Relaxed structures: P4/mmm TiAl(001) on P-31m Ta2N(10-10)

13 cells of TiAl(001) on 4 of Ta2N(10-10), with [2-30] along [0001]; the film is strained by +4.3% and −2.7% in the plane and −0.8% along its normal. The learned potential PET-MAD placed the film on the substrate, for up to three pairs of terminations. DFT then relaxed up to 6 Å on each side of the interface, with the rest of the substrate held and the rest of the film rigid, and the same atoms of each slab alone.

The interface (39 Al, 36 N, 72 Ta and 39 Ti atoms), relaxed in r2SCAN+rVV10:
186
Lattice="9.8464 0 0 0 10.5583 0 0 0 38.4" pbc="T T F"
N 2.459 2.641 7.144
N 7.382 2.641 7.144
N 2.459 7.92 7.144
N 7.382 7.92 7.144
Ta 3.489 0.927 7.298
Ta 8.412 0.927 7.298
Ta 1.423 4.347 7.29
Ta 6.347 4.347 7.29
Ta 3.489 6.206 7.298
Ta 8.412 6.206 7.298
Ta 1.423 9.627 7.29
Ta 6.347 9.627 7.29
N 0 0.001 8.603
N 4.923 0.001 8.603
N 0 5.28 8.603
N 4.923 5.28 8.603
Ta 1.209 1.736 8.673
Ta 6.132 1.736 8.673
Ta 3.714 3.539 8.67
Ta 8.638 3.539 8.67
Ta 1.209 7.015 8.673
Ta 6.132 7.015 8.673
Ta 3.714 8.819 8.67
Ta 8.638 8.819 8.67
Ta 3.705 0.862 10.202
Ta 8.629 0.862 10.202
N 2.462 2.643 10.196
N 7.385 2.643 10.196
Ta 1.208 4.417 10.202
Ta 6.132 4.417 10.202
Ta 3.705 6.142 10.202
Ta 8.629 6.142 10.202
N 2.462 7.922 10.196
N 7.385 7.922 10.196
Ta 1.208 9.696 10.202
Ta 6.132 9.696 10.202
Ta 1.22 1.767 11.73
Ta 6.143 1.767 11.73
Ta 3.703 3.51 11.728
Ta 8.626 3.51 11.728
N 2.462 5.278 11.726
N 7.385 5.278 11.726
Ta 1.22 7.046 11.73
Ta 6.143 7.046 11.73
Ta 3.703 8.789 11.728
Ta 8.626 8.789 11.728
N 2.462 10.557 11.726
N 7.385 10.557 11.726
Ta 3.71 0.88 13.251
Ta 8.634 0.88 13.251
N 0 2.64 13.251
N 4.923 2.64 13.251
Ta 1.213 4.399 13.251
Ta 6.136 4.399 13.251
Ta 3.71 6.159 13.251
Ta 8.634 6.159 13.251
N 0 7.919 13.251
N 4.923 7.919 13.251
Ta 1.213 9.678 13.251
Ta 6.136 9.678 13.251
N 7.377 0.005 14.776
Ta 1.225 1.763 14.766
Ta 6.133 1.77 14.788
Ta 3.717 3.524 14.779
Ta 8.627 3.516 14.773
N 2.472 5.28 14.78
N 7.375 5.278 14.781
Ta 1.22 7.042 14.773
Ta 6.13 7.035 14.78
Ta 3.714 8.787 14.788
Ta 8.621 8.794 14.767
N 2.469 10.552 14.775
Ta 3.729 0.869 16.292
Ta 8.626 0.879 16.285
N 2.475 2.631 16.292
N 7.377 2.64 16.308
Ta 1.218 4.391 16.287
Ta 6.141 4.413 16.343
Ta 3.705 6.148 16.343
Ta 8.625 6.168 16.288
N 2.473 7.92 16.311
N 7.372 7.93 16.294
Ta 1.221 9.679 16.286
Ta 6.116 9.688 16.292
N 0 -0.001 17.795
N 4.924 0 17.82
Ta 1.22 1.732 17.815
Ta 3.756 3.49 17.827
Ta 8.65 3.526 17.813
N 9.842 5.28 17.815
Ta 1.19 7.033 17.811
Ta 6.093 7.069 17.832
Ta 8.625 8.828 17.822
Ta 6.144 1.821 17.887
N 4.926 5.28 17.901
Ta 3.702 8.74 17.898
Ta 3.586 0.753 19.23
Ta 1.324 4.327 19.206
Ta 8.525 6.233 19.221
Ta 6.261 9.811 19.234
Ta 8.688 0.932 19.317
N 2.467 2.548 19.346
Ta 1.171 9.631 19.311
N 7.5 2.692 19.39
Ta 6.287 4.458 19.386
Ta 3.554 6.104 19.366
N 2.338 7.863 19.389
N 7.378 8.012 19.354
Ti 1.31 1.502 20.82
Ti 3.817 3.167 20.757
Ti 8.941 3.411 20.844
Ti 0.885 7.136 20.836
Ti 6.021 7.401 20.768
Ti 8.527 9.062 20.836
Ti 6.573 1.844 21.019
Ti 3.18 8.66 21.096
Ti 4.898 10.514 21.503
Ti 1.73 4.788 21.737
Ti 8.06 5.731 21.743
Ti 5.8 4.252 22.035
Ti 4.043 6.237 22.009
Al 9.067 1.16 23.019
Al 0.753 9.33 23.043
Al 2.946 0.37 23.295
Al 6.861 10.136 23.29
Al 5.22 1.973 23.403
Al 1.444 2.712 23.383
Al 8.36 7.802 23.384
Al 4.601 8.516 23.416
Al 7.764 3.494 23.454
Al 2.069 6.995 23.453
Al 3.664 4.195 23.562
Al 9.827 5.253 23.584
Al 6.144 6.312 23.575
Ti 1.098 0.743 25.312
Ti 2.569 8.943 25.346
Ti 8.718 9.763 25.303
Ti 4.908 10.531 25.318
Ti 7.243 1.558 25.358
Ti 5.661 3.977 25.361
Ti 1.87 4.824 25.374
Ti 7.939 5.674 25.373
Ti 4.153 6.516 25.366
Ti 3.341 2.32 25.475
Ti 9.483 3.151 25.466
Ti 0.329 7.347 25.461
Ti 6.473 8.184 25.481
Al 3.013 0.377 27.404
Al 9.073 1.19 27.404
Al 5.286 2.002 27.404
Al 1.498 2.814 27.404
Al 7.558 3.626 27.404
Al 3.771 4.438 27.404
Al 9.83 5.25 27.404
Al 6.043 6.062 27.404
Al 2.256 6.875 27.404
Al 8.315 7.687 27.404
Al 4.528 8.499 27.404
Al 0.741 9.311 27.404
Al 6.8 10.123 27.404
Ti 1.12 0.783 29.424
Ti 7.179 1.595 29.424
Ti 3.392 2.408 29.424
Ti 9.452 3.22 29.424
Ti 5.665 4.032 29.424
Ti 1.877 4.844 29.424
Ti 7.937 5.656 29.424
Ti 4.15 6.469 29.424
Ti 0.362 7.281 29.424
Ti 6.422 8.093 29.424
Ti 2.635 8.905 29.424
Ti 8.694 9.717 29.424
Ti 4.907 10.529 29.424
Al 3.012 0.376 31.327
Al 9.071 1.188 31.327
Al 5.284 2 31.327
Al 1.497 2.812 31.327
Al 7.556 3.624 31.327
Al 3.769 4.437 31.327
Al 9.829 5.249 31.327
Al 6.042 6.061 31.327
Al 2.255 6.873 31.327
Al 8.314 7.685 31.327
Al 4.527 8.498 31.327
Al 0.74 9.31 31.327
Al 6.799 10.122 31.327

The strained slab of P4/mmm TiAl(001) alone (39 Al and 39 Ti atoms), relaxed in r2SCAN+rVV10:
78
Lattice="9.8464 0 0 0 10.5583 0 0 0 23.04" pbc="T T F"
Ti 1.115 0.784 6.565
Ti 7.174 1.597 6.565
Ti 3.387 2.409 6.565
Ti 9.446 3.221 6.565
Ti 5.659 4.033 6.565
Ti 1.872 4.845 6.565
Ti 7.931 5.657 6.565
Ti 4.144 6.47 6.565
Ti 0.357 7.282 6.565
Ti 6.416 8.094 6.565
Ti 2.63 8.906 6.565
Ti 8.689 9.718 6.565
Ti 4.902 10.53 6.565
Al 3.008 0.379 8.484
Al 9.068 1.191 8.484
Al 5.28 2.004 8.484
Al 1.493 2.816 8.484
Al 7.553 3.628 8.484
Al 3.766 4.44 8.484
Al 9.825 5.252 8.484
Al 6.038 6.065 8.484
Al 2.251 6.877 8.484
Al 8.31 7.689 8.484
Al 4.523 8.501 8.484
Al 0.736 9.313 8.484
Al 6.795 10.125 8.484
Ti 1.115 0.785 10.505
Ti 7.174 1.597 10.505
Ti 3.387 2.409 10.505
Ti 9.446 3.221 10.505
Ti 5.659 4.033 10.505
Ti 1.872 4.846 10.505
Ti 7.931 5.658 10.505
Ti 4.144 6.47 10.505
Ti 0.357 7.282 10.505
Ti 6.416 8.094 10.505
Ti 2.629 8.906 10.505
Ti 8.689 9.719 10.505
Ti 4.902 10.531 10.505
Al 3.008 0.379 12.511
Al 9.067 1.191 12.511
Al 5.28 2.003 12.511
Al 1.493 2.815 12.511
Al 7.553 3.627 12.511
Al 3.765 4.44 12.511
Al 9.825 5.252 12.511
Al 6.038 6.064 12.511
Al 2.251 6.876 12.511
Al 8.31 7.688 12.511
Al 4.523 8.501 12.511
Al 0.736 9.313 12.511
Al 6.795 10.125 12.511
Ti 1.115 0.785 14.532
Ti 7.174 1.597 14.532
Ti 3.387 2.409 14.532
Ti 9.446 3.221 14.532
Ti 5.659 4.033 14.532
Ti 1.872 4.846 14.532
Ti 7.931 5.658 14.532
Ti 4.144 6.47 14.532
Ti 0.357 7.282 14.532
Ti 6.417 8.094 14.532
Ti 2.63 8.906 14.532
Ti 8.689 9.719 14.532
Ti 4.902 10.531 14.532
Al 3.007 0.377 16.435
Al 9.066 1.189 16.435
Al 5.279 2.002 16.435
Al 1.492 2.814 16.435
Al 7.551 3.626 16.435
Al 3.764 4.438 16.435
Al 9.823 5.25 16.435
Al 6.036 6.062 16.435
Al 2.249 6.875 16.435
Al 8.309 7.687 16.435
Al 4.521 8.499 16.435
Al 0.734 9.311 16.435
Al 6.794 10.123 16.435

The interface (39 Al, 36 N, 72 Ta and 39 Ti atoms), relaxed in r2SCAN+rVV10:
186
Lattice="9.8464 0 0 0 10.5583 0 0 0 38.4" pbc="T T F"
N 2.459 2.641 7.183
N 7.382 2.641 7.183
N 2.459 7.92 7.183
N 7.382 7.92 7.183
Ta 3.489 0.927 7.337
Ta 8.412 0.927 7.337
Ta 1.423 4.347 7.329
Ta 6.347 4.347 7.329
Ta 3.489 6.206 7.337
Ta 8.412 6.206 7.337
Ta 1.423 9.627 7.329
Ta 6.347 9.627 7.329
N 0 0.001 8.643
N 4.923 0.001 8.643
N 0 5.28 8.643
N 4.923 5.28 8.643
Ta 1.209 1.736 8.713
Ta 6.132 1.736 8.713
Ta 3.714 3.539 8.71
Ta 8.638 3.539 8.71
Ta 1.209 7.015 8.713
Ta 6.132 7.015 8.713
Ta 3.714 8.819 8.71
Ta 8.638 8.819 8.71
Ta 3.705 0.862 10.242
Ta 8.629 0.862 10.242
N 2.462 2.643 10.236
N 7.385 2.643 10.236
Ta 1.208 4.417 10.242
Ta 6.132 4.417 10.242
Ta 3.705 6.142 10.242
Ta 8.629 6.142 10.242
N 2.462 7.922 10.236
N 7.385 7.922 10.236
Ta 1.208 9.696 10.242
Ta 6.132 9.696 10.242
Ta 1.22 1.767 11.769
Ta 6.143 1.767 11.769
Ta 3.703 3.51 11.767
Ta 8.626 3.51 11.767
N 2.462 5.278 11.766
N 7.385 5.278 11.766
Ta 1.22 7.046 11.769
Ta 6.143 7.046 11.769
Ta 3.703 8.789 11.767
Ta 8.626 8.789 11.767
N 2.462 10.557 11.766
N 7.385 10.557 11.766
Ta 3.71 0.88 13.29
Ta 8.634 0.88 13.29
N 0 2.64 13.29
N 4.923 2.64 13.29
Ta 1.213 4.399 13.29
Ta 6.136 4.399 13.29
Ta 3.71 6.159 13.29
Ta 8.634 6.159 13.29
N 0 7.919 13.29
N 4.923 7.919 13.29
Ta 1.213 9.678 13.29
Ta 6.136 9.678 13.29
N 2.464 0 14.819
Ta 1.218 1.765 14.817
Ta 6.136 1.758 14.816
Ta 3.711 3.514 14.819
Ta 8.625 3.508 14.811
N 2.473 5.28 14.82
N 7.382 5.272 14.813
Ta 1.218 7.04 14.81
Ta 6.133 7.035 14.813
Ta 3.713 8.798 14.82
Ta 8.631 8.793 14.813
N 7.381 10.555 14.821
Ta 8.625 0.877 16.339
Ta 1.229 4.394 16.337
Ta 6.143 4.392 16.343
Ta 8.636 6.136 16.322
N 2.466 7.924 16.33
N 7.388 7.913 16.322
Ta 1.204 9.689 16.333
Ta 6.115 9.673 16.33
Ta 3.695 0.87 16.362
N 2.471 2.64 16.356
N 7.381 2.631 16.351
Ta 3.719 6.152 16.355
Ta 1.185 7.049 17.849
Ta 8.652 8.791 17.848
N 9.817 0.013 17.882
Ta 1.175 1.783 17.925
Ta 6.098 1.755 17.908
Ta 3.757 3.513 17.926
Ta 8.684 3.505 17.895
N 0.017 5.264 17.858
N 4.947 5.274 17.907
Ta 6.15 7.022 17.86
Ta 3.679 8.784 17.916
N 4.901 10.544 17.898
Ta 8.405 0.816 19.285
Ta 3.529 0.85 19.315
Ta 6.4 4.44 19.266
Ta 1.424 4.473 19.285
Ta 8.63 6.213 19.289
N 2.378 7.906 19.31
N 7.417 7.899 19.35
Ta 6.202 9.58 19.265
Ta 1.24 9.688 19.312
N 7.401 2.627 19.369
N 2.461 2.652 19.353
Ta 3.699 6.218 19.363
Al 0.964 7.203 20.89
Al 8.488 8.984 20.91
Al 6.436 6.734 20.959
Al 4.39 8.536 21.228
Al 7.464 2.614 21.335
Al 5.748 0.431 21.392
Al 0.171 0.946 21.411
Al 9.273 4.732 21.352
Al 4.933 4.184 21.454
Al 1.532 3.269 21.749
Al 2.765 5.552 21.714
Al 2.373 10.123 21.669
Al 3.663 1.819 21.863
Ti 8.641 7.019 23.001
Ti 7.887 0.502 23.134
Ti 7.13 4.68 23.111
Ti 6.43 8.681 23.092
Ti 0.31 9.369 23.235
Ti 4.842 6.325 23.277
Ti 9.318 2.923 23.413
Ti 2.571 7.84 23.368
Ti 5.694 2.217 23.476
Ti 1.757 1.317 23.632
Ti 3.355 3.815 23.643
Ti 0.985 5.401 23.585
Ti 4.155 10.264 23.584
Al 6.78 6.663 25.316
Al 8.248 9.032 25.322
Al 6.081 0.118 25.402
Al 9.68 0.869 25.414
Al 7.513 2.569 25.435
Al 5.32 4.271 25.41
Al 8.922 5.007 25.4
Al 2.98 5.88 25.431
Al 0.627 7.451 25.374
Al 4.523 8.227 25.386
Al 2.163 9.807 25.423
Al 3.753 1.749 25.466
Al 1.384 3.369 25.471
Ti 7.879 0.534 27.419
Ti 1.82 1.346 27.419
Ti 5.607 2.158 27.419
Ti 9.394 2.97 27.419
Ti 3.335 3.782 27.419
Ti 7.122 4.595 27.419
Ti 1.063 5.407 27.419
Ti 4.85 6.219 27.419
Ti 8.637 7.031 27.419
Ti 2.578 7.843 27.419
Ti 6.365 8.655 27.419
Ti 0.305 9.467 27.419
Ti 4.092 10.28 27.419
Al 5.984 0.13 29.425
Al 9.771 0.943 29.425
Al 3.712 1.755 29.425
Al 7.499 2.567 29.425
Al 1.44 3.379 29.425
Al 5.227 4.191 29.425
Al 9.014 5.003 29.425
Al 2.955 5.816 29.425
Al 6.742 6.628 29.425
Al 0.682 7.44 29.425
Al 4.47 8.252 29.425
Al 8.257 9.064 29.425
Al 2.197 9.876 29.425
Ti 7.876 0.533 31.336
Ti 1.816 1.345 31.336
Ti 5.603 2.157 31.336
Ti 9.39 2.969 31.336
Ti 3.331 3.782 31.336
Ti 7.118 4.594 31.336
Ti 1.059 5.406 31.336
Ti 4.846 6.218 31.336
Ti 8.633 7.03 31.336
Ti 2.574 7.842 31.336
Ti 6.361 8.655 31.336
Ti 0.301 9.467 31.336
Ti 4.088 10.279 31.336

The strained slab of P4/mmm TiAl(001) alone (39 Al and 39 Ti atoms), relaxed in r2SCAN+rVV10:
78
Lattice="9.8464 0 0 0 10.5583 0 0 0 23.04" pbc="T T F"
Al 5.987 0.071 6.567
Al 9.774 0.883 6.567
Al 3.714 1.695 6.567
Al 7.501 2.507 6.567
Al 1.442 3.319 6.567
Al 5.229 4.132 6.567
Al 9.016 4.944 6.567
Al 2.957 5.756 6.567
Al 6.744 6.568 6.567
Al 0.685 7.38 6.567
Al 4.472 8.192 6.567
Al 8.259 9.005 6.567
Al 2.199 9.817 6.567
Ti 7.88 0.477 8.446
Ti 1.821 1.289 8.446
Ti 5.608 2.101 8.446
Ti 9.395 2.913 8.446
Ti 3.336 3.725 8.446
Ti 7.123 4.538 8.446
Ti 1.063 5.35 8.446
Ti 4.85 6.162 8.446
Ti 8.638 6.974 8.446
Ti 2.578 7.786 8.446
Ti 6.365 8.598 8.446
Ti 0.306 9.411 8.446
Ti 4.093 10.223 8.446
Al 5.987 0.071 10.506
Al 9.774 0.883 10.506
Al 3.715 1.695 10.506
Al 7.502 2.507 10.506
Al 1.442 3.319 10.506
Al 5.229 4.131 10.506
Al 9.016 4.944 10.506
Al 2.957 5.756 10.506
Al 6.744 6.568 10.506
Al 0.685 7.38 10.506
Al 4.472 8.192 10.506
Al 8.259 9.005 10.506
Al 2.2 9.817 10.506
Ti 7.88 0.476 12.52
Ti 1.821 1.289 12.52
Ti 5.608 2.101 12.52
Ti 9.395 2.913 12.52
Ti 3.336 3.725 12.52
Ti 7.123 4.537 12.52
Ti 1.064 5.35 12.52
Ti 4.851 6.162 12.52
Ti 8.638 6.974 12.52
Ti 2.579 7.786 12.52
Ti 6.366 8.598 12.52
Ti 0.306 9.41 12.52
Ti 4.093 10.223 12.52
Al 5.986 0.073 14.526
Al 9.772 0.885 14.526
Al 3.713 1.698 14.526
Al 7.5 2.51 14.526
Al 1.441 3.322 14.526
Al 5.228 4.134 14.526
Al 9.015 4.946 14.526
Al 2.956 5.758 14.526
Al 6.743 6.571 14.526
Al 0.683 7.383 14.526
Al 4.471 8.195 14.526
Al 8.258 9.007 14.526
Al 2.198 9.819 14.526
Ti 7.877 0.476 16.437
Ti 1.817 1.288 16.437
Ti 5.604 2.1 16.437
Ti 9.392 2.912 16.437
Ti 3.332 3.724 16.437
Ti 7.119 4.537 16.437
Ti 1.06 5.349 16.437
Ti 4.847 6.161 16.437
Ti 8.634 6.973 16.437
Ti 2.575 7.785 16.437
Ti 6.362 8.598 16.437
Ti 0.302 9.41 16.437
Ti 4.09 10.222 16.437
